Relaxed crystal structures

Hf4CN2 (C2/m), relaxed in r2SCAN:
{"group": "C2/m", "cell": {"a": 11.953, "b": 3.223, "c": 5.524, "beta": 116.8}, "sites": [["Hf", "4i", 0.1284, 0, 0.4552], ["Hf", "4i", 0.3734, 0, 0.0306], ["C", "2a", 0, 0, 0], ["N", "4i", 0.2609, 0, 0.2636]]}

ThHf2N3 (P-3m1), relaxed in r2SCAN:
{"group": "P-3m1", "cell": {"a": 3.279, "c": 8.532}, "sites": [["Th", "1a", 0, 0, 0], ["Hf", "2d", "1/3", "2/3", 0.3427], ["N", "2d", "1/3", "2/3", 0.789], ["N", "1b", 0, 0, 0.5]]}

Hf3C2Te (P63/mmc), relaxed in r2SCAN:
{"group": "P6_3/mmc", "cell": {"a": 3.437, "c": 18.486}, "sites": [["Hf", "2a", 0, 0, 0], ["Hf", "4f", "1/3", "2/3", 0.1326], ["Te", "2b", 0, 0, 0.25], ["C", "4f", "1/3", "2/3", 0.5735]]}

Hf2TaC2Te (P63/mmc), relaxed in r2SCAN:
{"group": "P6_3/mmc", "cell": {"a": 3.414, "c": 18.098}, "sites": [["Ta", "2a", 0, 0, 0], ["Hf", "4f", "1/3", "2/3", 0.1287], ["Te", "2b", 0, 0, 0.25], ["C", "4f", "1/3", "2/3", 0.5695]]}

Hf2TaC2Sb (P63/mmc), relaxed in r2SCAN:
{"group": "P6_3/mmc", "cell": {"a": 3.35, "c": 18.596}, "sites": [["Ta", "2a", 0, 0, 0], ["Hf", "4f", "1/3", "2/3", 0.1291], ["Sb", "2b", 0, 0, 0.25], ["C", "4f", "1/3", "2/3", 0.568]]}

Hf2TaC2Te (P-3m1), relaxed in r2SCAN:
{"group": "P-3m1", "cell": {"a": 3.412, "c": 9.132}, "sites": [["Ta", "1a", 0, 0, 0], ["Hf", "2d", "1/3", "2/3", 0.2538], ["C", "2d", "1/3", "2/3", 0.8609], ["Te", "1b", 0, 0, 0.5]]}

Hf7Ta2C6Te3 (P63/mcm), relaxed in r2SCAN:
{"group": "P6_3/mcm", "cell": {"a": 5.925, "c": 18.214}, "sites": [["Hf", "2b", 0, 0, 0], ["Ta", "4d", "1/3", "2/3", 0], ["Hf", "12k", 0.3329, 0, 0.1301], ["C", "12k", 0.6646, 0, 0.0707], ["Te", "2a", 0, 0, 0.25], ["Te", "4c", "1/3", "2/3", 0.25]]}

Hf18C12Te5 (P-62m), relaxed in r2SCAN:
{"group": "P-62m", "cell": {"a": 5.89, "c": 18.627}, "sites": [["Te", "2c", "1/3", "2/3", 0], ["Hf", "6i", 0.3293, 0, 0.1175], ["C", "6i", 0.6613, 0, 0.1758], ["Hf", "2e", 0, 0, 0.2507], ["Hf", "4h", "1/3", "2/3", 0.2505], ["C", "6i", 0.3332, 0, 0.3229], ["Hf", "6i", 0.6668, 0, 0.3828], ["Te", "1b", 0, 0, 0.5], ["Te", "2d", "1/3", "2/3", 0.5]]}

Hf18C12Te5 (P-31m), relaxed in r2SCAN:
{"group": "P-31m", "cell": {"a": 5.906, "c": 18.681}, "sites": [["Te", "2c", "1/3", "2/3", 0], ["Hf", "6k", 0.3327, 0, 0.1181], ["C", "6k", 0.6623, 0, 0.1752], ["Hf", "2e", 0, 0, 0.2492], ["Hf", "4h", "1/3", "2/3", 0.2495], ["C", "6k", 0.3334, 0, 0.3229], ["Hf", "6k", 0.6672, 0, 0.3801], ["Te", "1b", 0, 0, 0.5], ["Te", "2d", "1/3", "2/3", 0.5]]}

Hf5C3Te (P-62m), relaxed in r2SCAN:
{"group": "P-62m", "cell": {"a": 5.797, "c": 19.644}, "sites": [["Te", "1a", 0, 0, 0], ["Hf", "2c", "1/3", "2/3", 0], ["Hf", "6i", 0.3338, 0, 0.1312], ["C", "6i", 0.6653, 0, 0.1903], ["Hf", "2e", 0, 0, 0.2602], ["Hf", "4h", "1/3", "2/3", 0.2605], ["C", "6i", 0.3331, 0, 0.3296], ["Hf", "6i", 0.6665, 0, 0.388], ["Te", "1b", 0, 0, 0.5], ["Te", "2d", "1/3", "2/3", 0.5]]}

Hf19C12Te5 (P-62m), relaxed in r2SCAN:
{"group": "P-62m", "cell": {"a": 5.838, "c": 19.35}, "sites": [["Hf", "1a", 0, 0, 0], ["Te", "2c", "1/3", "2/3", 0], ["Hf", "6i", 0.3277, 0, 0.1286], ["C", "6i", 0.6661, 0, 0.1862], ["Hf", "2e", 0, 0, 0.2586], ["Hf", "4h", "1/3", "2/3", 0.258], ["C", "6i", 0.3336, 0, 0.328], ["Hf", "6i", 0.6664, 0, 0.3866], ["Te", "1b", 0, 0, 0.5], ["Te", "2d", "1/3", "2/3", 0.5]]}

Hf19C12Te5 (P3m1), relaxed in r2SCAN:
{"group": "P3m1", "cell": {"a": 3.408, "c": 56.88}, "sites": [["Te", "1b", "1/3", "2/3", 0], ["Hf", "1a", 0, 0, 0.0381], ["C", "1c", "2/3", "1/3", 0.0575], ["Hf", "1b", "1/3", "2/3", 0.0815], ["C", "1a", 0, 0, 0.1054], ["Hf", "1c", "2/3", "1/3", 0.1249], ["Te", "1b", "1/3", "2/3", 0.1632], ["Hf", "1c", "2/3", "1/3", 0.2015], ["C", "1a", 0, 0, 0.2209], ["Hf", "1b", "1/3", "2/3", 0.2448], ["C", "1c", "2/3", "1/3", 0.2688], ["Hf", "1a", 0, 0, 0.2882], ["Te", "1b", "1/3", "2/3", 0.3265], ["Hf", "1a", 0, 0, 0.3648], ["C", "1c", "2/3", "1/3", 0.3842], ["Hf", "1b", "1/3", "2/3", 0.4082], ["C", "1a", 0, 0, 0.4321], ["Hf", "1c", "2/3", "1/3", 0.4515], ["Te", "1b", "1/3", "2/3", 0.4898], ["Hf", "1c", "2/3", "1/3", 0.5282], ["C", "1a", 0, 0, 0.5476], ["Hf", "1b", "1/3", "2/3", 0.5715], ["C", "1c", "2/3", "1/3", 0.5955], ["Hf", "1a", 0, 0, 0.6149], ["Te", "1b", "1/3", "2/3", 0.6531], ["Hf", "1a", 0, 0, 0.6913], ["C", "1c", "2/3", "1/3", 0.7117], ["Hf", "1b", "1/3", "2/3", 0.7335], ["Hf", "1a", 0, 0, 0.7823], ["C", "1c", "2/3", "1/3", 0.8026], ["Hf", "1b", "1/3", "2/3", 0.8267], ["C", "1a", 0, 0, 0.8506], ["Hf", "1c", "2/3", "1/3", 0.871], ["Hf", "1b", "1/3", "2/3", 0.9199], ["C", "1c", "2/3", "1/3", 0.9413], ["Hf", "1a", 0, 0, 0.9618]]}

Hf19C12Te5 (P2/m), relaxed in r2SCAN:
{"group": "P2/m", "cell": {"a": 5.884, "b": 3.4, "c": 57.284, "beta": 90.01}, "sites": [["Te", "1a", 0, 0, 0], ["Te", "1e", 0.5, 0.5, 0], ["Hf", "2m", 0.3356, 0, 0.0384], ["Hf", "2n", 0.8292, 0.5, 0.0394], ["C", "2m", 0.6666, 0, 0.0584], ["C", "2n", 0.1662, 0.5, 0.0583], ["Hf", "2m", 0.0131, 0, 0.0809], ["Hf", "2n", 0.4845, 0.5, 0.0821], ["C", "2m", 0.3274, 0, 0.105], ["Hf", "2m", 0.641, 0, 0.1292], ["Hf", "2n", 0.1694, 0.5, 0.128], ["C", "2m", -0.0134, 0, 0.1511], ["C", "2n", 0.4878, 0.5, 0.1514], ["Hf", "2m", 0.3173, 0, 0.172], ["Hf", "2n", 0.8245, 0.5, 0.1711], ["Te", "2m", 0.6548, 0, 0.2095], ["Te", "2n", 0.1531, 0.5, 0.2095], ["Hf", "2m", 0.3173, 0, 0.2471], ["Hf", "2n", 0.8241, 0.5, 0.248], ["C", "2m", -0.0135, 0, 0.268], ["C", "2n", 0.4875, 0.5, 0.2677], ["Hf", "2m", 0.6407, 0, 0.2899], ["Hf", "2n", 0.1692, 0.5, 0.291], ["C", "2m", 0.3266, 0, 0.3141], ["Hf", "2m", 0.013, 0, 0.3383], ["Hf", "2n", 0.4842, 0.5, 0.3372], ["C", "2m", 0.6669, 0, 0.3603], ["C", "2n", 0.1658, 0.5, 0.3604], ["Hf", "2m", 0.336, 0, 0.3811], ["Hf", "2n", 0.8295, 0.5, 0.3802], ["Te", "2m", -0.0007, 0, 0.4186], ["Te", "2n", 0.5001, 0.5, 0.4187], ["Hf", "2m", 0.3334, 0, 0.4568], ["Hf", "2n", 0.8331, 0.5, 0.4568], ["C", "2m", 0.6667, 0, 0.4762], ["C", "2n", 0.1666, 0.5, 0.4762], ["Hf", "1c", 0, 0, 0.5], ["Hf", "1h", 0.5, 0.5, 0.5]]}
